Relaxed crystal structures

Mo4Te3 (P4/nmm), relaxed in r2SCAN+rVV10:
{"group": "P4/nmm", "origin": 2, "cell": {"a": 3.283, "c": 26.827}, "sites": [["Mo", "2c", 0.25, 0.25, 0.0298], ["Mo", "2c", 0.25, 0.25, 0.3236], ["Mo", "2c", 0.25, 0.25, 0.6201], ["Mo", "2c", 0.25, 0.25, 0.7319], ["Te", "2c", 0.25, 0.25, 0.2095], ["Te", "2c", 0.25, 0.25, 0.4382], ["Te", "2c", 0.25, 0.25, 0.9124]]}

Mo4Te3 (C2/m), relaxed in r2SCAN+rVV10:
{"group": "I2/m", "cell": {"a": 17.367, "b": 3.343, "c": 10.544, "beta": 94.23}, "sites": [["Mo", "4i", 0.0735, 0, 0.9697], ["Mo", "4i", 0.05, 0.5, 0.1717], ["Mo", "4i", 0.1893, 0.5, 0.0671], ["Mo", "4i", 0.1446, 0.5, 0.8228], ["Te", "4i", 0.1619, 0, 0.2755], ["Te", "4i", 0.0399, 0, 0.6829], ["Te", "4i", 0.2658, 0, 0.9053]]}

Mo4Te3 (P21/m), relaxed in r2SCAN+rVV10:
{"group": "P2_1/m", "cell": {"a": 9.022, "b": 4.522, "c": 42.958, "beta": 93.6}, "sites": [["Mo", "2e", 0.0059, 0.25, 0.0188], ["Mo", "2e", 0.2534, 0.75, 0.0189], ["Mo", "2e", 0.5052, 0.25, 0.0189], ["Mo", "2e", 0.7576, 0.75, 0.0191], ["Mo", "2e", 0.0179, 0.75, 0.0538], ["Mo", "2e", 0.2541, 0.25, 0.052], ["Mo", "2e", 0.5137, 0.75, 0.0497], ["Mo", "2e", 0.7778, 0.25, 0.0522], ["Te", "2e", 0.0297, 0.25, 0.0949], ["Te", "2e", 0.3148, 0.75, 0.093], ["Te", "2e", 0.7417, 0.75, 0.0918], ["Te", "2e", 0.0211, 0.25, 0.2443], ["Te", "2e", 0.4257, 0.25, 0.2755], ["Te", "2e", 0.5604, 0.25, 0.1496], ["Te", "2e", 0.3192, 0.75, 0.2016], ["Te", "2e", 0.9168, 0.75, 0.1709], ["Te", "2e", 0.7768, 0.75, 0.2968], ["Mo", "2e", 0.8365, 0.75, 0.2334], ["Mo", "2e", 0.5543, 0.75, 0.2479], ["Mo", "2e", 0.6202, 0.75, 0.1887], ["Mo", "2e", 0.5044, 0.25, 0.2132], ["Mo", "2e", 0.7852, 0.25, 0.1981], ["Mo", "2e", 0.7207, 0.25, 0.2579], ["Te", "2e", 0.5739, 0.25, 0.4284], ["Te", "2e", 0.9799, 0.25, 0.4605], ["Te", "2e", 0.1121, 0.25, 0.3343], ["Te", "2e", 0.8702, 0.75, 0.387], ["Te", "2e", 0.4642, 0.75, 0.3548], ["Te", "2e", 0.3321, 0.75, 0.4811], ["Mo", "2e", 0.3884, 0.75, 0.4174], ["Mo", "2e", 0.1075, 0.75, 0.4327], ["Mo", "2e", 0.17, 0.75, 0.373], ["Mo", "2e", 0.0557, 0.25, 0.398], ["Mo", "2e", 0.3366, 0.25, 0.3827], ["Mo", "2e", 0.274, 0.25, 0.4423]]}

Mo4Te3 (Pmm2), relaxed in r2SCAN+rVV10:
{"group": "Pmm2", "cell": {"a": 3.351, "b": 75.057, "c": 6.18}, "sites": [["Mo", "1a", 0, 0, 0], ["Mo", "1a", 0, 0, 0.4997], ["Mo", "2h", 0.5, 0.0207, 0.2499], ["Mo", "2h", 0.5, 0.0206, 0.7499], ["Mo", "2g", 0, 0.0412, 0], ["Mo", "2g", 0, 0.0412, 0.4998], ["Mo", "2h", 0.5, 0.0623, 0.2499], ["Mo", "2h", 0.5, 0.0617, 0.7499], ["Mo", "2g", 0, 0.0824, 0.0001], ["Mo", "2g", 0, 0.0824, 0.4997], ["Mo", "2h", 0.5, 0.1038, 0.2499], ["Mo", "2h", 0.5, 0.1027, 0.7499], ["Mo", "2g", 0, 0.1224, 0.9882], ["Mo", "2g", 0, 0.1223, 0.5116], ["Te", "2h", 0.5, 0.1437, 0.2504], ["Mo", "2g", 0, 0.2132, 0.6322], ["Mo", "2h", 0.5, 0.2132, 0.1293], ["Te", "2g", 0, 0.1891, 0.3021], ["Te", "2h", 0.5, 0.1887, 0.8017], ["Te", "2g", 0, 0.2375, 0.3021], ["Te", "2h", 0.5, 0.2376, 0.8017], ["Mo", "2g", 0, 0.3088, 0.298], ["Mo", "2h", 0.5, 0.3088, 0.798], ["Te", "2g", 0, 0.2845, 0.6268], ["Te", "2h", 0.5, 0.2844, 0.1268], ["Te", "2g", 0, 0.3331, 0.6268], ["Te", "2h", 0.5, 0.3331, 0.1269], ["Mo", "2g", 0, 0.4044, 0.6318], ["Mo", "2h", 0.5, 0.4044, 0.1318], ["Te", "2g", 0, 0.3801, 0.303], ["Te", "2h", 0.5, 0.3801, 0.803], ["Te", "2g", 0, 0.4287, 0.303], ["Te", "2h", 0.5, 0.4287, 0.803], ["Mo", "1b", 0, 0.5, 0.2987], ["Mo", "1d", 0.5, 0.5, 0.7987], ["Te", "2g", 0, 0.4757, 0.6275], ["Te", "2h", 0.5, 0.4757, 0.1275]]}

Mo25Te8 (I4/m), no spin, relaxed in r2SCAN+rVV10:
{"group": "I4/m", "cell": {"a": 7.062, "c": 25.944}, "sites": [["Mo", "2a", 0, 0, 0], ["Mo", "8h", 0.4015, 0.2006, 0], ["Mo", "4e", 0.5, 0.5, 0.0598], ["Mo", "16i", 0.9027, 0.7015, 0.0599], ["Mo", "4e", 0, 0, 0.1239], ["Mo", "16i", 0.3979, 0.189, 0.1171], ["Te", "16i", 0.8583, 0.6884, 0.1867]]}

Mo4Te3 (Cccm), relaxed in r2SCAN+rVV10:
{"group": "Cccm", "cell": {"a": 24.71, "b": 11.594, "c": 4.504}, "sites": [["Mo", "8l", 0.0466, 0.0604, 0], ["Mo", "8l", 0.1223, 0.1971, 0], ["Mo", "8l", 0.0466, 0.2063, 0.5], ["Mo", "8l", 0.1458, 0.0772, 0.5], ["Te", "8l", 0.0446, 0.3581, 0], ["Te", "8l", 0.2217, 0.1104, 0], ["Te", "8l", 0.15, 0.3224, 0.5]]}

Mo8Te3 (C2/m), no spin, relaxed in r2SCAN+rVV10:
{"group": "C2/m", "cell": {"a": 18.506, "b": 4.365, "c": 12.724, "beta": 61.09}, "sites": [["Mo", "4i", 0.1781, 0, 0.0317], ["Mo", "4i", 0.5471, 0, 0.0583], ["Mo", "4i", 0.9169, 0, 0.0828], ["Mo", "4i", 0.2893, 0, 0.1082], ["Mo", "4i", 0.6484, 0, 0.1606], ["Mo", "4i", 0.001, 0, 0.1949], ["Mo", "4i", 0.3937, 0, 0.2178], ["Mo", "4i", 0.7622, 0, 0.2355], ["Te", "4i", 0.1502, 0, 0.3333], ["Te", "4i", 0.4869, 0, 0.3461], ["Te", "4i", 0.8271, 0, 0.3838]]}

Mo4Te3 (C2/m), relaxed in r2SCAN+rVV10:
{"group": "C2/m", "cell": {"a": 47.769, "b": 4.571, "c": 9.264, "beta": 91.28}, "sites": [["Mo", "4i", 0.0486, 0, 0.2404], ["Mo", "4i", 0.0905, 0, 0.4307], ["Mo", "4i", 0.1015, 0, 0.1526], ["Mo", "4i", 0.1611, 0, 0.0552], ["Mo", "4i", 0.2031, 0, 0.2415], ["Mo", "4i", 0.2158, 0, 0.9673], ["Mo", "4i", 0.274, 0, 0.8746], ["Mo", "4i", 0.3164, 0, 0.0606], ["Mo", "4i", 0.3288, 0, 0.7881], ["Mo", "4i", 0.3881, 0, 0.6934], ["Mo", "4i", 0.4308, 0, 0.8806], ["Mo", "4i", 0.441, 0, 0.6021], ["Te", "4i", 0.0367, 0, 0.5346], ["Te", "4i", 0.0584, 0, 0.9417], ["Te", "4i", 0.1486, 0, 0.3658], ["Te", "4i", 0.1723, 0, 0.759], ["Te", "4i", 0.2619, 0, 0.1859], ["Te", "4i", 0.2853, 0, 0.5783], ["Te", "4i", 0.3757, 0, 0.0034], ["Te", "4i", 0.3971, 0, 0.3945], ["Te", "4i", 0.4864, 0, 0.7966]]}
